Relaxed structures from a DFT study of randomly placed Ge atoms on Si sites in NiSi2 (Fm-3m); 12.1 per 100 lattice sites, or 18% of the Si sites

They can include metastable forms, forms that only their symmetry keeps from distorting, and reference structures, such as a clean host or a free molecule. Many lattices were held, and may come from another functional. Learned potentials proposed many of the starting structures, and made any amorphous part.

A periodic cell (25 Ge, 69 Ni and 113 Si atoms), relaxed in PBEsol with the lattice free:
207
Lattice="5.41 -8.1374 8.1578 -10.9085 -8.2093 -2.7323 8.1517 -8.1686 -10.9331" pbc="T T T"
Si -1.396 -15.003 -12.318
Ni -0.002 -16.319 -10.986
Ni -2.768 -13.686 -10.966
Ni 5.411 -10.902 -11.006
Ni 2.667 -13.601 -10.936
Ge -1.405 -17.693 -9.593
Si 1.328 -17.714 -9.598
Si -4.117 -14.997 -9.57
Si -1.377 -14.992 -9.578
Si 1.328 -14.991 -9.613
Si 4.058 -14.996 -9.591
Ge -1.399 -12.272 -9.584
Si 1.368 -12.272 -9.553
Si 4.025 -12.282 -9.578
Ge 4.072 -9.539 -9.56
Si 6.798 -9.493 -9.578
Ni -0.039 -19.084 -8.251
Ni 2.693 -16.411 -8.297
Ni -2.765 -16.282 -8.204
Ni -5.476 -13.662 -8.189
Ni -0.026 -13.627 -8.21
Ni 5.418 -13.625 -8.227
Ni 2.671 -10.909 -8.172
Ni 8.108 -10.851 -8.185
Ni 5.439 -8.137 -8.153
Ni -2.739 -10.926 -8.13
Si -1.372 -17.717 -6.856
Si 1.324 -17.716 -6.877
Si 4.04 -17.724 -6.874
Ge 1.338 -14.991 -6.851
Ge 4.068 -15.003 -6.858
Si 6.806 -14.978 -6.873
Si 1.319 -12.238 -6.86
Si 4.059 -12.241 -6.856
Ge 1.305 -20.439 -6.847
Si -4.121 -14.968 -6.824
Si -1.417 -14.982 -6.843
Si -6.812 -12.31 -6.837
Si -4.119 -12.279 -6.845
Si -1.371 -12.277 -6.805
Si 9.495 -12.267 -6.829
Si 6.751 -12.235 -6.846
Si -4.079 -9.549 -6.788
Si -1.4 -9.535 -6.834
Si 1.342 -9.535 -6.83
Si 4.046 -9.527 -6.819
Si 6.755 -9.517 -6.845
Si 4.081 -6.82 -6.8
Ni 2.688 -19.069 -5.49
Ni -0.031 -16.35 -5.491
Ni 5.484 -16.35 -5.506
Ni -2.757 -13.617 -5.488
Ni 2.727 -13.584 -5.461
Ni 8.091 -13.591 -5.542
Ni -5.437 -10.893 -5.501
Ni -0.056 -10.855 -5.505
Ni 5.38 -10.899 -5.507
Ni -2.726 -8.181 -5.457
Ni 2.691 -8.168 -5.479
Si 4.033 -20.456 -4.158
Si 6.743 -20.418 -4.155
Si 9.444 -17.705 -4.177
Si -4.13 -14.989 -4.163
Si 6.758 -12.286 -4.157
Si 9.471 -12.223 -4.151
Si 1.309 -20.429 -4.112
Ge -1.403 -17.749 -4.136
Si 1.317 -17.719 -4.136
Ge 4.053 -17.685 -4.128
Si 6.798 -17.705 -4.133
Si -1.386 -14.96 -4.148
Si 1.319 -14.996 -4.099
Si 4.048 -14.964 -4.108
Si 6.738 -14.972 -4.146
Ge 9.443 -14.955 -4.113
Ge 12.211 -14.976 -4.148
Ge -6.863 -12.27 -4.145
Si -4.088 -12.268 -4.135
Si -1.416 -12.254 -4.13
Ge 1.34 -12.227 -4.115
Si 4.079 -12.235 -4.131
Si -9.561 -9.569 -4.109
Si -6.817 -9.542 -4.112
Si -4.108 -9.544 -4.121
Si -1.37 -9.526 -4.115
Si 1.324 -9.502 -4.126
Si 4.034 -9.517 -4.115
Ge 6.772 -9.509 -4.129
Si -4.078 -6.837 -4.115
Si -1.381 -6.827 -4.105
Si 1.336 -6.824 -4.116
Si 4.053 -6.805 -4.13
Si 1.339 -4.106 -4.106
Ni 5.458 -19.067 -2.775
Ni -2.761 -16.349 -2.834
Ni -5.528 -13.662 -2.804
Ni 5.408 -13.669 -2.795
Ni -0.033 -13.597 -2.765
Ni -8.19 -10.856 -2.755
Ni -2.718 -10.852 -2.793
Ni 8.151 -10.924 -2.805
Ni -5.481 -8.211 -2.777
Ni -0.019 -8.174 -2.76
Ni 2.676 -5.493 -2.791
Ni -2.704 -5.442 -2.77
Ni -0.051 -19.152 -2.739
Ni 2.683 -16.289 -2.742
Ni 8.039 -16.33 -2.748
Ni 10.814 -13.575 -2.673
Ni 2.688 -10.801 -2.743
Ni -10.87 -8.226 -2.713
Ni 5.372 -8.113 -2.749
Si 1.294 -20.473 -1.385
Si -1.408 -17.746 -1.353
Ge 1.303 -17.702 -1.392
Si 4.065 -17.673 -1.362
Si 6.714 -17.689 -1.39
Ge -4.147 -14.994 -1.383
Ge -1.389 -14.987 -1.387
Si 1.328 -14.952 -1.379
Si 4.039 -14.988 -1.384
Si 6.756 -14.986 -1.373
Si 12.199 -14.959 -1.377
Si 9.459 -14.938 -1.36
Si -6.839 -12.274 -1.358
Ge 4.01 -12.261 -1.391
Si 9.494 -12.263 -1.363
Ge -4.117 -12.243 -1.404
Si -1.366 -12.218 -1.406
Si 1.307 -12.244 -1.364
Ge 6.783 -12.246 -1.383
Si -9.535 -9.534 -1.382
Si -6.832 -9.54 -1.393
Si -4.107 -9.544 -1.385
Si -1.375 -9.533 -1.402
Si 1.338 -9.504 -1.384
Si 4.053 -9.479 -1.38
Si 6.733 -9.496 -1.393
Si -6.831 -6.821 -1.386
Ge -4.097 -6.821 -1.385
Si -1.357 -6.833 -1.392
Si 1.35 -6.827 -1.408
Si 4.037 -6.822 -1.38
Si -4.091 -4.081 -1.382
Si -1.368 -4.11 -1.406
Si 1.341 -4.108 -1.391
Ni -0.004 -5.53 -0.074
Ni 5.392 -16.316 -0.002
Ni 2.646 -13.656 0.017
Ni 8.135 -13.635 0.042
Ni -5.501 -10.867 -0.005
Ni 5.355 -10.868 0.018
Ni 0.009 -10.838 -0.042
Ni -2.71 -8.224 -0.01
Ni 2.68 -8.155 -0.018
Ni -0.045 -16.344 0.06
Ni -2.761 -13.606 0.052
Si -1.423 -17.708 1.341
Si 4.035 -14.966 1.343
Si 6.742 -14.962 1.336
Si -6.837 -12.273 1.307
Si 1.33 -12.268 1.339
Ge -1.374 -12.236 1.349
Si 9.479 -12.24 1.342
Si -4.096 -9.558 1.324
Si 1.335 -9.523 1.335
Si 4.004 -9.517 1.337
Si -1.382 -6.843 1.336
Si 4.029 -6.796 1.336
Ge -1.383 -4.09 1.33
Ge 1.357 -4.074 1.339
Si -4.126 -14.999 1.356
Si -1.41 -15.002 1.39
Si 1.304 -14.98 1.354
Si 4.027 -12.256 1.363
Si 6.76 -12.264 1.383
Si -4.138 -12.232 1.376
Si -1.377 -9.517 1.355
Ge 6.781 -9.53 1.351
Si 1.341 -6.833 1.355
Ni -2.774 -16.354 2.714
Ni -5.426 -13.619 2.664
Ni -0.021 -13.639 2.747
Ni 5.385 -13.619 2.703
Ni -2.755 -10.859 2.736
Ni 2.631 -10.924 2.679
Ni -0.019 -8.179 2.698
Ni 5.377 -8.137 2.748
Ni 2.72 -5.462 2.734
Ni 8.158 -10.913 2.757
Si 1.326 -6.798 4.036
Si -4.101 -14.987 4.067
Si -1.417 -14.977 4.057
Si -4.092 -12.254 4.059
Si -1.4 -12.257 4.094
Si 1.313 -12.252 4.065
Si 4.048 -12.255 4.052
Si -1.383 -9.528 4.061
Si 1.288 -9.545 4.06
Ge 4.031 -9.543 4.066
Si 6.798 -9.51 4.106
Si 4.062 -6.766 4.073
Ni -2.762 -13.62 5.418
Ni -0.054 -10.905 5.414
Ni 5.435 -10.907 5.446
Ni 2.629 -8.189 5.396
Si 4.059 -9.536 6.813

A periodic cell (25 Ge, 69 Ni and 113 Si atoms), relaxed in PBEsol with the lattice free:
207
Lattice="8.1494 8.1364 -5.4242 -10.9111 8.1824 -2.7107 -0.0106 8.1937 13.6307" pbc="T T T"
Si -4.117 14.97 -6.788
Si -1.375 14.972 -6.811
Ni 0.014 10.943 -5.479
Ni -2.702 13.654 -5.486
Si 4.081 6.787 -4.108
Ge -4.13 9.501 -4.073
Ge -1.365 9.55 -4.108
Si 1.385 9.543 -4.091
Si 4.066 9.525 -4.055
Si 6.798 9.473 -4.105
Ge -6.865 12.209 -4.078
Si 1.333 12.239 -4.062
Si 4.023 12.221 -4.087
Ge -4.096 12.275 -4.095
Si -1.35 12.286 -4.076
Si -4.079 15.003 -4.099
Si -1.375 14.953 -4.062
Si 1.337 14.955 -4.066
Ni 2.693 5.389 -2.827
Ni 5.455 8.188 -2.759
Ni -5.525 8.117 -2.686
Ni 0.058 8.24 -2.724
Ni -8.231 10.811 -2.679
Ni -2.678 10.904 -2.655
Ni 2.698 10.894 -2.711
Ni -5.527 13.641 -2.662
Ni 0.003 13.609 -2.707
Ni -2.683 16.326 -2.747
Si -1.373 4.043 -1.39
Si 1.338 4.021 -1.37
Si -4.142 6.792 -1.359
Ge -1.402 6.808 -1.358
Ge 1.375 6.802 -1.356
Ge 4.076 6.828 -1.362
Si 6.78 9.503 -1.352
Si 4.067 9.55 -1.36
Si -4.108 4.081 -1.335
Si -6.844 6.794 -1.345
Si -9.563 9.498 -1.341
Si -6.83 9.517 -1.345
Si -4.141 9.518 -1.338
Si -1.355 9.562 -1.332
Si 1.347 9.569 -1.332
Si -6.872 12.237 -1.315
Ge -4.112 12.228 -1.293
Si 4.024 12.232 -1.316
Si -1.339 12.261 -1.329
Si 1.356 12.255 -1.35
Si 1.34 14.926 -1.323
Ge -4.108 14.985 -1.327
Si -1.351 14.956 -1.337
Ge -4.119 17.718 -1.325
Si -1.396 17.689 -1.334
Ni -2.763 2.684 -0.04
Ni -5.483 5.443 -0.004
Ni 0.059 5.362 0.006
Ni -8.178 8.152 0.001
Ni -2.848 8.201 -0.009
Ni 0.04 10.947 0.016
Ni 5.37 10.894 0.011
Ni -8.164 13.64 0.009
Ni 2.69 13.587 0.049
Ni -0.011 16.263 0.048
Ni 2.709 8.253 0.059
Ni -5.529 10.853 0.059
Ni -2.654 13.581 0.079
Ni -5.573 16.399 0.09
Ni -2.772 19.127 0.068
Ge -1.384 4.045 1.38
Si 1.397 4.054 1.354
Si -4.14 6.802 1.361
Ge -1.372 6.805 1.374
Si 1.387 6.812 1.394
Si 4.047 6.836 1.405
Si -9.514 9.519 1.361
Si -6.85 9.514 1.367
Si -4.144 9.536 1.391
Si 4.033 9.547 1.41
Ge -1.385 9.565 1.373
Si 1.386 9.569 1.39
Si -4.128 12.228 1.417
Si 1.351 12.248 1.408
Si 4.063 12.246 1.398
Si 6.762 12.241 1.398
Ge -9.56 12.255 1.364
Si -6.814 12.264 1.387
Si -1.356 12.264 1.412
Si -1.356 14.949 1.409
Si -6.868 14.979 1.407
Ge -4.114 14.985 1.42
Si 1.344 14.955 1.408
Si 4.027 14.95 1.399
Si -4.159 17.745 1.448
Ge -1.393 17.695 1.407
Si 1.352 17.697 1.415
Si -1.406 20.47 1.411
Ni 0.007 2.63 2.715
Ni -5.453 8.142 2.717
Ni -8.173 10.904 2.743
Ni 2.733 16.305 2.741
Ni -2.852 5.413 2.756
Ni 0.082 8.231 2.762
Ni -2.781 10.926 2.773
Ni 2.717 10.917 2.772
Ni -5.514 13.591 2.783
Ni 0.016 13.574 2.759
Ni 5.384 13.571 2.801
Ni -2.796 16.379 2.83
Ni -0.036 19.145 2.766
Ni -2.778 21.796 2.777
Si -1.397 4.051 4.105
Si -4.134 6.82 4.108
Ge -1.386 6.823 4.096
Si 1.395 6.838 4.078
Ge -6.804 9.541 4.113
Si -4.101 9.551 4.098
Si -1.389 9.553 4.123
Si 1.362 9.556 4.122
Si 4.07 9.574 4.128
Si -9.533 12.249 4.137
Si -1.397 12.232 4.117
Si 4.067 12.237 4.135
Si -6.845 12.283 4.131
Si -4.123 12.262 4.111
Si 1.354 12.251 4.106
Si 6.781 12.251 4.13
Si 1.37 14.949 4.106
Si -6.814 14.999 4.104
Ge -1.386 14.971 4.127
Si 4.073 14.979 4.117
Si -6.835 17.714 4.126
Si -4.132 17.725 4.14
Ge 1.328 17.701 4.119
Si -1.407 20.44 4.12
Si -4.124 20.45 4.127
Si -4.153 14.966 4.153
Si 6.77 14.966 4.154
Si -1.424 17.757 4.155
Ni 2.754 8.22 5.447
Ni -0.048 10.873 5.444
Ni 2.774 13.613 5.448
Ni -0.006 5.398 5.463
Ni -2.817 8.239 5.474
Ni -5.438 10.947 5.503
Ni 5.427 10.914 5.512
Ni -8.153 13.637 5.508
Ni -2.798 13.57 5.493
Ni -5.492 16.343 5.47
Ni 5.424 16.338 5.484
Ni -0.062 16.383 5.523
Ni -2.775 19.112 5.477
Ni 2.72 19.093 5.495
Ni -0.047 21.795 5.47
Ge 1.369 6.823 6.828
Si 1.344 9.534 6.826
Si -4.109 9.564 6.836
Si -1.394 9.571 6.838
Ge 1.35 12.227 6.831
Si -6.819 12.283 6.827
Si -1.418 12.251 6.827
Si -6.834 15.004 6.842
Si -4.133 14.977 6.809
Si -1.426 14.958 6.831
Ge 1.336 14.998 6.85
Si 4.089 14.989 6.842
Si 6.784 14.976 6.831
Si -6.849 17.681 6.826
Si -4.127 17.714 6.782
Si -1.409 17.736 6.814
Si 4.048 17.695 6.819
Si -4.123 20.45 6.817
Si -1.4 20.443 6.829
Si 1.334 20.444 6.81
Ge -1.402 6.834 6.852
Si -4.118 12.264 6.86
Si 4.094 12.261 6.851
Si -9.562 15.004 6.855
Si 1.342 17.744 6.873
Ni -2.803 16.325 8.086
Ni -5.515 19.037 8.083
Ni 2.74 10.846 8.212
Ni -2.757 10.905 8.2
Ni -5.478 13.642 8.178
Ni -0.062 13.553 8.222
Ni 5.445 13.636 8.186
Ni -8.208 16.344 8.195
Ni 2.745 16.386 8.22
Ni -0.021 8.244 8.258
Si -4.119 12.271 9.526
Si 4.07 12.258 9.498
Si -6.84 14.994 9.539
Ge -1.399 14.984 9.539
Si 1.352 14.993 9.541
Si -4.078 9.549 9.556
Si 1.358 9.546 9.566
Si -1.388 9.558 9.553
Si -1.398 12.219 9.573
Si 1.329 12.226 9.564
Si -6.822 12.32 9.556
Si -9.563 15.005 9.553
Si -4.149 14.968 9.555
Si -6.871 17.685 9.554
Ni -0.022 10.866 10.914
Ni -2.821 13.565 10.912
Ni -10.92 16.359 10.893
Si -1.381 9.542 12.273
Si 1.344 9.525 12.261

A periodic cell (25 Ge, 69 Ni and 113 Si atoms), relaxed in PBEsol with the lattice free:
207
Lattice="-2.7311 -13.5868 0.0127 -10.9306 2.7261 -8.1476 5.4782 -2.7079 -13.5906" pbc="T T T"
Si -6.814 -12.244 -20.363
Ge -6.829 -9.499 -20.366
Si -6.769 -6.74 -20.409
Si -6.807 -4.048 -20.398
Si -4.079 -1.34 -20.404
Ni -5.469 -2.705 -19.057
Ni -5.419 -13.549 -19.027
Ni -8.218 -10.913 -18.992
Ni -5.381 -8.145 -19.023
Ni -2.777 -5.35 -19.038
Si -6.83 -12.212 -17.661
Si -4.076 -12.22 -17.659
Si -4.088 -9.5 -17.671
Ge -6.812 -6.784 -17.655
Si -4.079 -6.764 -17.654
Ge -1.349 -6.762 -17.651
Si -4.092 -4.065 -17.661
Si -6.836 -1.326 -17.674
Ge -4.083 -1.34 -17.658
Si -1.335 -1.347 -17.661
Si -9.549 -12.22 -17.636
Si -6.805 -9.544 -17.648
Si -6.781 -4.009 -17.649
Si -1.366 -4.05 -17.644
Ni -2.728 -13.58 -16.301
Ni -5.467 -10.909 -16.333
Ni -0.029 -10.83 -16.319
Ni -8.181 -8.237 -16.306
Ni -2.725 -8.135 -16.295
Ni -5.414 -5.369 -16.277
Ni 0.035 -5.388 -16.262
Ni -2.695 -2.729 -16.274
Ni -8.135 -2.628 -16.278
Ni -5.482 0.039 -16.279
Si -9.565 -12.222 -14.954
Si -4.084 -12.246 -14.974
Si 1.356 -9.466 -14.96
Si -6.784 -6.778 -14.955
Si 1.382 -4.066 -14.952
Si -6.807 -4.034 -14.975
Si -4.098 -1.352 -14.955
Si -1.358 -1.34 -14.961
Si -1.367 -14.941 -14.95
Si -6.82 -12.215 -14.941
Si -1.367 -12.238 -14.947
Ge 1.372 -12.226 -14.941
Si -9.574 -9.54 -14.938
Si -6.831 -9.514 -14.944
Ge -4.083 -9.528 -14.94
Si -1.329 -9.486 -14.944
Ge -9.539 -6.804 -14.939
Si -4.09 -6.752 -14.943
Si -1.37 -6.76 -14.924
Si 1.38 -6.765 -14.938
Si -1.354 -4.065 -14.941
Si -4.079 -4.043 -14.935
Si -6.802 -1.329 -14.926
Ni -5.452 -13.578 -13.636
Ni -0.017 -13.64 -13.572
Ni -2.648 -10.885 -13.591
Ni -8.18 -10.847 -13.617
Ni 2.773 -10.819 -13.62
Ni -5.451 -8.145 -13.59
Ni -0.021 -8.089 -13.611
Ni -2.732 -5.399 -13.603
Ni 2.792 -5.435 -13.624
Ni -8.108 -5.339 -13.639
Ni -5.466 -2.722 -13.615
Ni -0.016 -2.678 -13.636
Ni -8.208 -0.012 -13.618
Si -1.372 -6.764 -12.257
Si 1.381 -6.763 -12.262
Si -1.391 -4.051 -12.25
Ge 1.393 -4.044 -12.253
Si 1.381 -14.952 -12.23
Si -1.358 -14.93 -12.217
Si -1.333 -12.255 -12.224
Si 1.362 -12.273 -12.21
Ge -9.563 -12.217 -12.21
Si -6.832 -12.203 -12.226
Ge -4.062 -12.239 -12.223
Si -9.569 -9.522 -12.206
Si -6.827 -9.523 -12.244
Si -4.102 -9.497 -12.216
Si -1.378 -9.494 -12.25
Ge 1.365 -9.498 -12.223
Ge -9.595 -6.789 -12.205
Ge -6.811 -6.774 -12.199
Si -4.082 -6.752 -12.245
Si -4.087 -4.082 -12.232
Si 4.136 -4.06 -12.232
Ge -9.56 -4.029 -12.217
Si -6.784 -4.016 -12.209
Si -6.85 -1.376 -12.232
Si -1.335 -1.382 -12.232
Si -9.531 -1.306 -12.208
Ge -4.089 -1.341 -12.219
Ni 0.004 -10.951 -10.874
Ni -5.46 -10.88 -10.868
Ni -2.79 -8.117 -10.939
Ni 2.805 -8.094 -10.908
Ni -0.026 -5.367 -10.913
Ni -2.706 -2.737 -10.85
Ni 2.778 -2.67 -10.856
Ni -2.69 -13.642 -10.829
Ni -10.964 -10.863 -10.811
Ni -8.231 -8.183 -10.815
Ni -10.983 -5.399 -10.793
Ni -5.412 -5.369 -10.833
Ni -8.168 -2.661 -10.811
Ni -5.486 -0.001 -10.812
Si -6.826 -12.254 -9.516
Si -1.351 -12.276 -9.502
Si 1.368 -12.258 -9.506
Si -4.095 -12.249 -9.513
Si -12.293 -9.508 -9.479
Si -9.596 -9.524 -9.493
Ge -6.824 -9.518 -9.469
Si -4.093 -9.497 -9.532
Ge -1.353 -9.513 -9.527
Si 1.379 -9.54 -9.509
Si -9.586 -6.801 -9.471
Si -4.115 -6.763 -9.503
Ge -1.4 -6.751 -9.505
Ge 1.398 -6.767 -9.512
Si -6.827 -6.742 -9.489
Si -9.56 -4.053 -9.475
Si -6.831 -4.062 -9.528
Si -4.083 -4.041 -9.489
Si -1.358 -4.04 -9.503
Si 1.386 -4.033 -9.494
Si -4.104 -1.377 -9.506
Si -1.346 -1.375 -9.52
Si 1.385 -1.369 -9.506
Si -9.553 -1.339 -9.494
Si -6.828 -1.33 -9.476
Si -9.555 1.372 -9.487
Si -6.848 1.359 -9.474
Ni 0.011 -13.616 -8.152
Ni -2.694 -10.913 -8.181
Ni -8.235 -5.451 -8.17
Ni -10.909 -2.681 -8.16
Ni -5.452 -2.68 -8.171
Ni 0.018 -2.707 -8.159
Ni -2.734 -0.089 -8.217
Ni -8.272 -10.876 -8.124
Ni -10.909 -8.19 -8.138
Ni -5.456 -8.06 -8.137
Ni -0.005 -8.121 -8.069
Ni -2.76 -5.365 -8.109
Ni -8.209 0.01 -8.141
Ni -10.919 2.718 -8.143
Ge -4.085 -12.269 -6.789
Si -1.344 -12.262 -6.802
Ge -6.849 -12.242 -6.78
Si -9.56 -9.499 -6.773
Si -6.866 -9.469 -6.753
Ge -4.09 -9.484 -6.784
Si -9.531 -6.8 -6.788
Si -6.84 -6.806 -6.769
Si -4.062 -6.754 -6.779
Si -1.371 -6.768 -6.75
Si 1.396 -6.724 -6.798
Si -9.589 -4.059 -6.796
Ge -6.832 -4.07 -6.806
Si -4.096 -4.055 -6.776
Si 1.371 -4.065 -6.808
Si -1.363 -4.042 -6.82
Si -4.115 -1.37 -6.792
Si -1.362 -1.397 -6.801
Si 1.388 -1.377 -6.81
Si -9.576 -1.332 -6.799
Si -6.839 -1.324 -6.795
Si -6.863 1.348 -6.773
Si -1.367 -9.515 -6.743
Ni -0.002 -5.381 -5.481
Ni -2.662 -13.679 -5.426
Ni -0.059 -10.956 -5.42
Ni -8.218 -8.142 -5.406
Ni -2.698 -8.102 -5.378
Ni -5.412 -5.485 -5.414
Ni -2.77 -2.675 -5.45
Ni -5.503 -0.039 -5.394
Ni -5.537 -10.803 -5.34
Si -1.346 -12.266 -4.053
Si -1.39 -9.518 -4.063
Si -6.843 -6.805 -4.07
Si -4.098 -4.062 -4.06
Ge -1.37 -4.057 -4.062
Si -4.108 -1.354 -4.069
Si -1.365 -1.362 -4.064
Si 1.359 -1.38 -4.06
Si -6.86 -12.242 -4.023
Ge -4.09 -12.236 -4.044
Si -6.865 -9.489 -4.04
Si -4.089 -9.468 -4.048
Si -4.095 -6.795 -4.048
Si -1.377 -6.785 -4.046
Ni -2.661 -10.888 -2.69
Ni -2.762 -5.436 -2.673
Ni 0.034 -2.69 -2.661
Ni -2.761 -0.039 -2.681
Si -1.327 -9.521 -1.354
Si -1.358 -1.356 -1.357
Si -4.092 -12.269 -1.319
Si -1.372 -6.762 -1.344
Si -1.348 -4.077 -1.335
